Relaxed surfaces of LaGeS3 (P21/c)

Miller indices refer to the conventional cell with roughly a = 6.8 Å, b = 7.7 Å, c = 11.3 Å, beta = 124.7°. A slab's termination, or an adsorbate's site, needn't be the most stable one. Unless it was free, the lattice is the bulk crystal's, which may come from another functional.

A (100) slab (12 Ge, 12 La and 36 S atoms), relaxed in r2SCAN+rVV10 with the first 24 atoms held:
60
Lattice="7.6456 0 0 0 11.1487 0 0 0 31.3786" pbc="T T F"
S 0.149 3.318 12.471
S 3.674 8.892 12.471
S 3.972 2.05 13.364
S 7.497 7.624 13.364
S 2.379 5.308 14.052
S 1.443 10.882 14.052
La 6.688 1.569 14.517
La 4.78 7.143 14.517
Ge 3.026 3.353 14.851
Ge 0.797 8.927 14.851
S 6.273 4.618 15.284
S 5.195 10.192 15.284
S 1.372 2.539 16.095
S 2.451 8.113 16.095
Ge 4.619 3.804 16.528
Ge 6.849 9.378 16.528
La 2.865 0.013 16.861
La 0.957 5.587 16.861
S 5.266 1.848 17.326
S 6.202 7.423 17.326
S 3.674 5.107 18.015
S 0.149 10.681 18.015
S 7.497 3.839 18.907
S 3.972 9.413 18.907
S 4.112 5.431 8.113
S 7.356 11.005 8.113
S 1.239 3.459 8.585
S 2.584 9.034 8.585
Ge 0.69 1.431 9.231
Ge 3.133 7.006 9.231
La 6.644 5.162 9.498
La 4.825 10.736 9.498
S 5.18 2.648 9.82
S 6.288 8.222 9.82
S 2.389 0.752 10.543
S 1.433 6.326 10.543
Ge 6.912 1.885 11.045
Ge 4.556 7.459 11.045
La 2.835 3.755 11.229
La 0.988 9.33 11.229
S 5.199 5.545 11.983
S 6.27 11.12 11.983
S 2.447 1.611 19.396
S 1.376 7.185 19.396
La 4.81 3.401 20.15
La 6.658 8.975 20.15
Ge 0.733 5.272 20.334
Ge 3.09 10.846 20.334
S 6.212 0.83 20.835
S 5.256 6.405 20.835
S 2.466 4.508 21.558
S 1.357 10.083 21.558
La 1.002 1.994 21.881
La 2.821 7.569 21.881
Ge 4.512 0.151 22.148
Ge 6.956 5.725 22.148
S 6.407 3.697 22.793
S 5.061 9.271 22.793
S 3.533 1.726 23.265
S 0.289 7.3 23.265
